Relaxed structures: P63/mmc Ti2AlC(0001) on P21/m HfSe3(001)

10 cells of Ti2AlC(0001) on 4 of HfSe3(001), with [1-100] along [100]; the film is strained by +1.7% and −2.4% in the plane and +0.3% along its normal. The learned potential PET-MAD placed the film on the substrate, for up to three pairs of terminations. DFT then relaxed up to 6 Å on each side of the interface, with the rest of the substrate held and the rest of the film rigid, and the same atoms of each slab alone.

The interface (20 Al, 20 C, 24 Hf, 72 Se and 40 Ti atoms), relaxed in r2SCAN+rVV10:
176
Lattice="0 5.3766 0 -14.8921 0 0 0 0 51.84" pbc="T T F"
Se -13.968 2.143 6.637
Se -10.245 2.143 6.637
Se -6.521 2.143 6.637
Se -2.799 2.143 6.637
Se -13.96 5.163 6.616
Se -10.237 5.163 6.616
Se -6.514 5.163 6.616
Se -2.791 5.163 6.616
Hf -12.102 0.96 8.237
Hf -8.38 0.96 8.237
Hf -4.657 0.96 8.237
Hf -0.933 0.96 8.237
Se -12.1 3.65 9.227
Se -8.377 3.65 9.227
Se -4.654 3.65 9.227
Se -0.93 3.65 9.227
Se -13.963 0.956 10.207
Se -10.239 0.956 10.207
Se -6.516 0.956 10.207
Se -2.793 0.956 10.207
Hf -13.961 3.645 11.194
Hf -10.238 3.645 11.194
Hf -6.515 3.645 11.194
Hf -2.792 3.645 11.194
Se -12.1 2.452 12.792
Se -8.377 2.452 12.792
Se -4.654 2.452 12.792
Se -0.931 2.452 12.792
Se -12.1 4.816 12.824
Se -8.377 4.816 12.824
Se -4.654 4.816 12.824
Se -0.931 4.816 12.824
Se -13.961 1.014 16.034
Se -10.238 1.014 16.034
Se -6.515 1.014 16.034
Se -2.792 1.014 16.034
Se -13.961 3.378 16.067
Se -10.238 3.378 16.067
Se -6.515 3.378 16.067
Se -2.792 3.378 16.067
Hf -12.1 2.184 17.664
Hf -8.377 2.184 17.664
Hf -4.654 2.184 17.664
Hf -0.931 2.184 17.664
Se -12.1 4.875 18.643
Se -8.377 4.875 18.643
Se -4.654 4.875 18.643
Se -0.931 4.875 18.643
Se -13.961 2.185 19.631
Se -10.238 2.185 19.631
Se -6.515 2.185 19.631
Se -2.792 2.185 19.631
Hf -13.961 4.876 20.609
Hf -10.238 4.876 20.609
Hf -6.515 4.876 20.609
Hf -2.792 4.876 20.609
Se -12.1 0.67 22.239
Se -8.377 0.67 22.239
Se -4.654 0.67 22.239
Se -0.931 0.67 22.239
Se -12.1 3.683 22.207
Se -8.377 3.683 22.207
Se -4.654 3.683 22.207
Se -0.931 3.683 22.207
Se -13.961 2.244 25.45
Se -10.238 2.244 25.45
Se -6.515 2.244 25.45
Se -2.792 2.244 25.45
Se -13.961 4.609 25.482
Se -10.238 4.609 25.482
Se -6.515 4.609 25.482
Se -2.792 4.609 25.482
Hf -12.1 3.415 27.079
Hf -8.377 3.415 27.079
Hf -4.654 3.415 27.079
Hf -0.931 3.415 27.079
Se -12.095 0.703 28.099
Se -8.38 0.736 28.08
Se -4.649 0.736 28.08
Se -0.935 0.702 28.099
Se -13.961 3.325 29.049
Se -6.515 3.45 29.037
Se -10.258 3.409 29.068
Se -2.773 3.407 29.068
Hf -13.961 0.529 30.02
Hf -10.22 0.718 30.021
Hf -2.809 0.715 30.022
Hf -6.514 0.785 29.998
Se -12.11 1.603 31.707
Se -0.917 1.6 31.708
Se -8.317 1.885 31.677
Se -4.712 1.882 31.677
Se -6.516 4.574 32.034
Se -13.96 4.189 32.073
Se -9.982 4.493 32.069
Se -3.041 4.488 32.07
Ti -8.043 0.256 33.779
Ti -4.995 0.257 33.781
Ti -6.52 2.913 33.8
Ti -13.967 0.449 33.887
Ti -11.04 0.361 33.909
Ti -2 0.363 33.911
Ti -9.495 2.957 33.888
Ti -3.544 2.958 33.891
Ti -12.483 3.076 33.855
Ti -0.558 3.079 33.853
C -6.519 1.143 34.923
C -9.515 1.179 34.989
C -3.525 1.18 34.992
C -10.993 3.929 35.031
C -8.012 3.853 34.959
C -5.028 3.853 34.96
C -2.047 3.931 35.033
C -12.495 1.287 35.061
C -0.545 1.289 35.062
C -13.966 3.979 35.054
Ti -7.989 2.064 36.128
Ti -5.051 2.064 36.129
Ti -6.52 4.762 36.108
Ti -10.979 2.145 36.172
Ti -2.06 2.146 36.173
Ti -13.966 2.191 36.184
Ti -9.479 4.792 36.157
Ti -3.561 4.793 36.159
Ti -12.474 4.851 36.184
Ti -0.566 4.852 36.184
Al -13.966 0.364 38.424
Al -10.988 0.364 38.424
Al -8.009 0.364 38.424
Al -5.031 0.364 38.424
Al -2.053 0.364 38.424
Al -12.477 3.052 38.424
Al -9.499 3.052 38.424
Al -6.52 3.052 38.424
Al -3.542 3.052 38.424
Al -0.563 3.052 38.424
Ti -13.965 2.145 40.677
Ti -10.986 2.145 40.677
Ti -8.008 2.145 40.677
Ti -5.029 2.145 40.677
Ti -2.051 2.145 40.677
Ti -12.476 4.833 40.677
Ti -9.497 4.833 40.677
Ti -6.519 4.833 40.677
Ti -3.54 4.833 40.677
Ti -0.562 4.833 40.677
C -12.476 1.245 41.826
C -9.497 1.245 41.826
C -6.519 1.245 41.826
C -3.541 1.245 41.826
C -0.562 1.245 41.826
C -13.965 3.933 41.826
C -10.987 3.933 41.826
C -8.008 3.933 41.826
C -5.03 3.933 41.826
C -2.051 3.933 41.826
Ti -13.965 0.344 42.991
Ti -10.986 0.344 42.991
Ti -8.008 0.344 42.991
Ti -5.029 0.344 42.991
Ti -2.051 0.344 42.991
Ti -12.476 3.033 42.991
Ti -9.497 3.033 42.991
Ti -6.519 3.033 42.991
Ti -3.54 3.033 42.991
Ti -0.562 3.033 42.991
Al -13.961 2.115 45.229
Al -10.982 2.115 45.229
Al -8.004 2.115 45.229
Al -5.026 2.115 45.229
Al -2.047 2.115 45.229
Al -12.472 4.803 45.229
Al -9.493 4.803 45.229
Al -6.515 4.803 45.229
Al -3.537 4.803 45.229
Al -0.558 4.803 45.229

The strained slab of P63/mmc Ti2AlC(0001) alone (20 Al, 20 C and 40 Ti atoms), relaxed in r2SCAN+rVV10:
80
Lattice="0 5.3766 0 -14.8921 0 0 0 0 25.6" pbc="T T F"
Ti -13.969 0.283 7.111
Ti -10.99 0.282 7.111
Ti -8.012 0.282 7.111
Ti -5.034 0.282 7.111
Ti -2.055 0.282 7.111
Ti -12.48 2.971 7.111
Ti -9.501 2.971 7.111
Ti -6.523 2.971 7.111
Ti -3.545 2.971 7.111
Ti -0.566 2.971 7.111
C -12.48 1.186 8.238
C -9.501 1.186 8.238
C -6.523 1.186 8.238
C -3.544 1.186 8.238
C -0.566 1.186 8.238
C -13.969 3.874 8.238
C -10.991 3.874 8.238
C -8.012 3.874 8.238
C -5.034 3.874 8.238
C -2.055 3.874 8.238
Ti -13.969 2.085 9.409
Ti -10.991 2.085 9.409
Ti -8.012 2.085 9.409
Ti -5.034 2.085 9.409
Ti -2.055 2.085 9.409
Ti -12.48 4.773 9.409
Ti -9.501 4.773 9.409
Ti -6.523 4.773 9.409
Ti -3.545 4.773 9.409
Ti -0.566 4.773 9.409
Al -13.97 0.327 11.682
Al -10.991 0.327 11.682
Al -8.013 0.327 11.682
Al -5.034 0.327 11.682
Al -2.056 0.327 11.682
Al -12.48 3.015 11.682
Al -9.502 3.015 11.682
Al -6.524 3.015 11.682
Al -3.545 3.015 11.682
Al -0.567 3.015 11.682
Ti -13.968 2.108 13.935
Ti -10.99 2.108 13.935
Ti -8.011 2.108 13.935
Ti -5.033 2.108 13.935
Ti -2.054 2.108 13.935
Ti -12.479 4.797 13.935
Ti -9.501 4.797 13.935
Ti -6.522 4.797 13.935
Ti -3.544 4.797 13.935
Ti -0.565 4.797 13.935
C -12.479 1.208 15.084
C -9.501 1.208 15.084
C -6.522 1.208 15.084
C -3.544 1.208 15.084
C -0.566 1.208 15.084
C -13.969 3.896 15.084
C -10.99 3.896 15.084
C -8.012 3.896 15.084
C -5.033 3.896 15.084
C -2.055 3.896 15.084
Ti -13.968 0.308 16.249
Ti -10.99 0.308 16.249
Ti -8.011 0.308 16.249
Ti -5.033 0.308 16.249
Ti -2.054 0.308 16.249
Ti -12.479 2.996 16.249
Ti -9.501 2.996 16.249
Ti -6.522 2.996 16.249
Ti -3.544 2.996 16.249
Ti -0.565 2.996 16.249
Al -13.964 2.078 18.487
Al -10.986 2.078 18.487
Al -8.008 2.078 18.487
Al -5.029 2.078 18.487
Al -2.051 2.078 18.487
Al -12.475 4.766 18.487
Al -9.497 4.766 18.487
Al -6.518 4.766 18.487
Al -3.54 4.766 18.487
Al -0.561 4.766 18.487
